Relaxed point defects in Bi2MgO5 (Pbca)

Each is one defect in a periodic cell, named by the atoms that it adds and removes. Nearby atoms may have rearranged, and its site needn't be the most stable one. Unless it was free, the lattice is the bulk crystal's, which may come from another functional.

Cu in place of one Mg atom (Bi32CuMg15O80, charge +1), loosely relaxed in HSE06:
128
Lattice="-11.0133 0 0 -5.5066 0 10.1166 0 16.0333 0" pbc="T T T"
O -10.109 10.151 0.027
O -9.26 2.156 0.074
O -3.755 2.152 0.079
O -4.499 10.21 0.093
O -6.546 0.791 0.199
O -1.035 0.797 0.197
O -7.245 8.835 0.215
O -1.596 8.937 0.254
Bi -7.646 6.945 1.181
Bi -2.082 6.986 1.23
Bi -11.596 14.982 1.163
Bi -6.088 14.983 1.176
Cu -11.373 9.824 1.33
Bi -8.903 12.056 1.326
Bi -10.358 3.953 1.39
Bi -4.849 3.961 1.399
Bi -3.457 11.993 1.399
Mg -7.963 1.562 1.463
Mg -2.457 1.561 1.469
Mg -5.816 9.595 1.462
O -8.361 5.098 1.87
O -2.862 5.141 1.894
O -10.895 13.131 1.889
O -5.384 13.133 1.904
O -11.987 2.703 2.308
O -6.477 2.702 2.308
O -6.064 7.819 2.335
O -1.793 10.665 2.312
O -7.334 10.758 2.278
O -7.704 15.793 2.324
O -2.203 15.779 2.318
O -11.56 7.864 2.365
O -10.171 10.626 2.52
O -8.788 7.755 2.745
O -3.311 7.801 2.733
O -10.463 15.808 2.741
O -4.94 15.797 2.749
O -9.236 2.705 2.756
O -3.724 2.712 2.761
O -4.549 10.731 2.771
O -11.13 5.146 3.135
O -5.635 5.134 3.144
O -8.22 13.107 3.136
O -2.593 13.087 3.191
Mg -8.566 9.56 3.523
Mg -10.718 1.575 3.606
Mg -5.204 1.565 3.605
Bi -2.097 3.973 3.65
Mg -3.047 9.566 3.62
Bi -7.608 3.953 3.653
Bi -11.686 11.977 3.662
Bi -6.196 11.953 3.68
Bi -10.419 6.979 3.883
Bi -4.915 6.96 3.881
Bi -8.86 14.985 3.889
Bi -3.325 14.975 3.903
O -9.982 8.88 4.829
O -9.298 0.8 4.87
O -3.782 0.793 4.87
O -4.457 8.813 4.869
O -7.241 10.158 4.909
O -12.01 2.165 5
O -6.514 2.157 4.986
O -12.778 10.226 5.001
O -3.723 5.832 5.109
O -10.038 13.842 5.138
O -4.515 13.82 5.115
O -9.258 5.866 5.154
O -7.26 15.199 5.249
O -12.015 7.225 5.26
O -6.509 7.195 5.268
O -12.753 15.202 5.268
Bi -13.195 1.044 6.239
Bi -7.695 1.04 6.235
Bi -11.566 9.071 6.217
Bi -6.067 9.059 6.207
Bi -8.923 12.099 6.445
Bi -4.85 4.048 6.457
Bi -10.355 4.066 6.467
Mg -13.45 6.446 6.505
Mg -7.944 6.451 6.534
Bi -14.434 12.053 6.47
Mg -11.325 14.458 6.531
Mg -5.81 14.464 6.501
O -5.414 10.916 6.928
O -13.893 2.883 6.982
O -8.383 2.885 6.982
O -10.897 10.914 6.966
O -11.609 0.199 7.404
O -6.097 0.203 7.386
O -11.974 5.318 7.375
O -6.475 5.299 7.379
O -13.161 8.24 7.37
O -7.652 8.258 7.399
O -12.798 13.304 7.385
O -7.295 13.329 7.358
O -14.354 0.205 7.788
O -8.852 0.207 7.79
O -14.731 5.302 7.791
O -9.223 5.312 7.83
O -4.911 8.22 7.775
O -10.402 8.265 7.802
O -10.044 13.315 7.817
O -4.54 13.329 7.799
O -11.146 2.883 8.216
O -5.633 2.88 8.213
O -8.142 10.943 8.223
O -13.714 10.908 8.3
Mg -5.189 6.433 8.648
Bi -7.601 4.047 8.726
Bi -13.106 4.061 8.716
Mg -10.669 6.474 8.662
Bi -11.667 12.058 8.721
Bi -6.164 12.094 8.713
Mg -14.069 14.461 8.661
Mg -8.565 14.466 8.662
Bi -10.447 1.04 8.95
Bi -4.936 1.039 8.942
Bi -14.326 9.004 8.939
Bi -8.806 9.114 8.941
O -14.736 7.157 9.899
O -9.143 7.286 9.923
O -15.507 15.206 9.918
O -10.012 15.197 9.915
O -7.278 13.841 10.047
O -11.916 5.863 10.075
O -6.452 5.868 10.068
O -12.82 13.819 10.098

Cu in place of one Mg atom (Bi32CuMg15O80, atomic moments summing to 1 μB), loosely relaxed in HSE06:
128
Lattice="-11.0133 0 0 -5.5066 0 10.1166 0 16.0333 0" pbc="T T T"
O -10.031 10.201 0.01
O -9.252 2.167 0.066
O -3.747 2.169 0.068
O -4.506 10.191 0.08
O -6.531 0.812 0.201
O -1.026 0.813 0.197
O -7.24 8.831 0.204
O -1.688 8.859 0.213
Bi -7.663 6.963 1.177
Bi -2.127 6.984 1.196
Bi -11.598 14.988 1.175
Bi -6.088 14.986 1.18
Bi -10.36 3.966 1.391
Bi -4.852 3.974 1.394
Cu -11.343 9.724 1.367
Bi -8.92 12.007 1.37
Bi -3.426 11.987 1.409
Mg -7.962 1.571 1.46
Mg -2.454 1.575 1.461
Mg -5.815 9.598 1.459
O -8.372 5.111 1.881
O -2.869 5.135 1.896
O -10.897 13.144 1.902
O -5.389 13.146 1.914
O -11.989 2.717 2.305
O -6.483 2.716 2.306
O -11.573 7.827 2.339
O -6.057 7.807 2.318
O -7.306 10.745 2.291
O -1.823 10.721 2.338
O -7.696 15.815 2.326
O -2.193 15.815 2.321
O -3.307 7.798 2.743
O -10.083 10.697 2.659
O -10.45 15.825 2.735
O -4.938 15.824 2.737
O -9.238 2.717 2.753
O -3.728 2.724 2.753
O -8.79 7.768 2.76
O -4.552 10.732 2.767
O -11.136 5.138 3.138
O -5.632 5.129 3.148
O -8.174 13.132 3.15
O -2.621 13.138 3.171
Mg -10.716 1.58 3.602
Mg -5.204 1.579 3.6
Mg -8.578 9.585 3.561
Mg -3.052 9.583 3.614
Bi -7.61 3.966 3.655
Bi -2.1 3.98 3.651
Bi -11.673 11.969 3.658
Bi -6.18 11.972 3.67
Bi -10.433 6.982 3.878
Bi -4.917 6.968 3.878
Bi -8.851 14.986 3.882
Bi -3.335 14.986 3.888
O -9.285 0.816 4.861
O -3.774 0.818 4.861
O -9.99 8.849 4.853
O -4.469 8.817 4.869
O -7.25 10.163 4.944
O -12.002 2.178 4.999
O -6.504 2.171 4.989
O -12.78 10.198 5.014
O -9.268 5.85 5.139
O -3.735 5.826 5.116
O -10.026 13.856 5.134
O -4.518 13.852 5.125
O -12.026 7.205 5.262
O -6.515 7.185 5.258
O -12.749 15.216 5.26
O -7.252 15.208 5.257
Bi -13.188 1.043 6.234
Bi -7.687 1.039 6.234
Bi -11.58 9.06 6.238
Bi -6.079 9.051 6.223
Bi -4.854 4.041 6.455
Bi -10.36 4.052 6.458
Mg -13.462 6.438 6.511
Mg -7.954 6.442 6.517
Bi -14.417 12.056 6.458
Bi -8.915 12.077 6.455
Mg -11.319 14.456 6.521
Mg -5.81 14.453 6.515
O -5.394 10.901 6.949
O -13.892 2.885 6.972
O -8.384 2.886 6.969
O -10.883 10.906 6.969
O -11.592 0.206 7.39
O -6.083 0.205 7.382
O -11.985 5.302 7.371
O -6.481 5.294 7.369
O -13.184 8.222 7.382
O -7.682 8.237 7.378
O -12.791 13.311 7.37
O -7.287 13.316 7.365
O -14.342 0.206 7.79
O -8.836 0.208 7.794
O -14.74 5.293 7.801
O -9.231 5.299 7.816
O -10.43 8.236 7.804
O -4.925 8.212 7.781
O -10.038 13.316 7.811
O -4.532 13.311 7.809
O -11.141 2.886 8.216
O -5.63 2.883 8.215
O -13.64 10.897 8.22
O -8.136 10.913 8.218
Bi -13.111 4.047 8.72
Bi -7.606 4.046 8.723
Mg -10.692 6.448 8.665
Mg -5.195 6.433 8.656
Bi -11.666 12.059 8.721
Bi -6.16 12.063 8.72
Mg -14.068 14.454 8.658
Mg -8.562 14.456 8.661
Bi -10.438 1.04 8.945
Bi -4.931 1.036 8.941
Bi -14.336 9.038 8.934
Bi -8.821 9.072 8.947
O -14.754 7.174 9.904
O -9.222 7.215 9.918
O -15.503 15.21 9.919
O -9.999 15.21 9.919
O -7.27 13.854 10.047
O -11.961 5.839 10.068
O -6.472 5.842 10.059
O -12.785 13.851 10.06

Cu in place of one Mg atom (Bi32CuMg15O80, charge -1), loosely relaxed in HSE06:
128
Lattice="-11.0133 0 0 -5.5066 0 10.1166 0 16.0333 0" pbc="T T T"
O -10.023 10.233 0.022
O -9.243 2.165 0.062
O -3.734 2.169 0.061
O -4.556 10.245 0.077
O -6.522 0.821 0.198
O -1.022 0.818 0.193
O -7.238 8.822 0.201
O -1.717 8.867 0.211
Bi -7.675 6.97 1.171
Bi -2.16 6.968 1.18
Bi -11.601 14.989 1.173
Bi -6.088 14.99 1.172
Bi -10.365 3.97 1.398
Bi -4.844 3.977 1.396
Cu -11.318 9.606 1.383
Bi -8.933 11.997 1.393
Bi -3.427 11.965 1.4
Mg -7.954 1.578 1.456
Mg -2.451 1.577 1.458
Mg -5.828 9.604 1.461
O -8.382 5.121 1.898
O -2.865 5.12 1.92
O -10.899 13.162 1.916
O -5.393 13.157 1.911
O -11.989 2.71 2.308
O -6.48 2.721 2.301
O -11.578 7.804 2.333
O -6.055 7.796 2.307
O -7.298 10.747 2.29
O -7.681 15.835 2.329
O -2.177 15.833 2.328
O -1.837 10.741 2.351
O -9.233 2.716 2.749
O -3.727 2.716 2.749
O -10.432 15.838 2.716
O -4.928 15.835 2.72
O -8.792 7.774 2.768
O -3.308 7.793 2.763
O -4.557 10.729 2.774
O -10.023 10.769 2.77
O -5.624 5.126 3.145
O -8.139 13.168 3.139
O -11.133 5.109 3.157
O -2.637 13.163 3.158
Mg -10.709 1.578 3.596
Mg -5.203 1.579 3.593
Mg -8.576 9.59 3.587
Mg -3.056 9.588 3.615
Bi -7.606 3.969 3.654
Bi -2.098 3.966 3.665
Bi -11.673 11.961 3.662
Bi -6.179 11.976 3.671
Bi -10.434 6.97 3.889
Bi -4.917 6.971 3.886
Bi -8.841 14.997 3.881
Bi -3.337 14.989 3.883
O -9.275 0.827 4.855
O -3.77 0.821 4.855
O -9.988 8.827 4.868
O -4.471 8.819 4.884
O -7.242 10.176 4.946
O -11.988 2.167 5
O -6.488 2.173 4.989
O -12.771 10.185 5.009
O -9.257 5.832 5.132
O -3.743 5.82 5.128
O -10.025 13.88 5.123
O -4.53 13.873 5.125
O -6.518 7.176 5.232
O -12.031 7.184 5.264
O -12.748 15.224 5.256
O -7.24 15.224 5.254
Bi -13.185 1.041 6.228
Bi -7.679 1.044 6.226
Bi -11.588 9.045 6.236
Bi -6.087 9.044 6.221
Bi -4.853 4.047 6.45
Bi -10.357 4.05 6.451
Mg -13.464 6.43 6.516
Mg -7.951 6.444 6.502
Bi -14.419 12.062 6.453
Bi -8.904 12.068 6.459
Mg -11.317 14.457 6.513
Mg -5.81 14.453 6.522
O -13.888 2.881 6.959
O -8.379 2.885 6.957
O -10.866 10.887 6.977
O -5.389 10.891 6.962
O -7.709 8.25 7.317
O -11.584 0.209 7.387
O -6.075 0.213 7.38
O -11.986 5.291 7.37
O -6.48 5.299 7.363
O -13.204 8.215 7.379
O -12.791 13.321 7.355
O -7.281 13.327 7.365
O -14.337 0.21 7.789
O -8.828 0.213 7.789
O -14.74 5.285 7.811
O -9.23 5.298 7.806
O -10.46 8.215 7.813
O -4.946 8.202 7.79
O -10.039 13.322 7.796
O -4.53 13.311 7.805
O -11.133 2.882 8.214
O -5.629 2.883 8.215
O -13.616 10.901 8.18
O -8.132 10.937 8.212
Mg -14.072 14.451 8.648
Bi -13.11 4.042 8.724
Bi -7.603 4.054 8.719
Mg -10.697 6.425 8.679
Mg -5.192 6.428 8.666
Bi -6.167 12.049 8.726
Bi -11.666 12.057 8.713
Mg -8.563 14.453 8.65
Bi -10.431 1.04 8.945
Bi -4.927 1.039 8.944
Bi -14.346 9.05 8.936
Bi -8.851 9.065 8.959
O -14.769 7.175 9.916
O -15.507 15.213 9.913
O -9.994 15.214 9.914
O -9.276 7.154 9.961
O -12.783 13.875 10.046
O -7.277 13.865 10.047
O -11.998 5.819 10.056
O -6.479 5.82 10.053
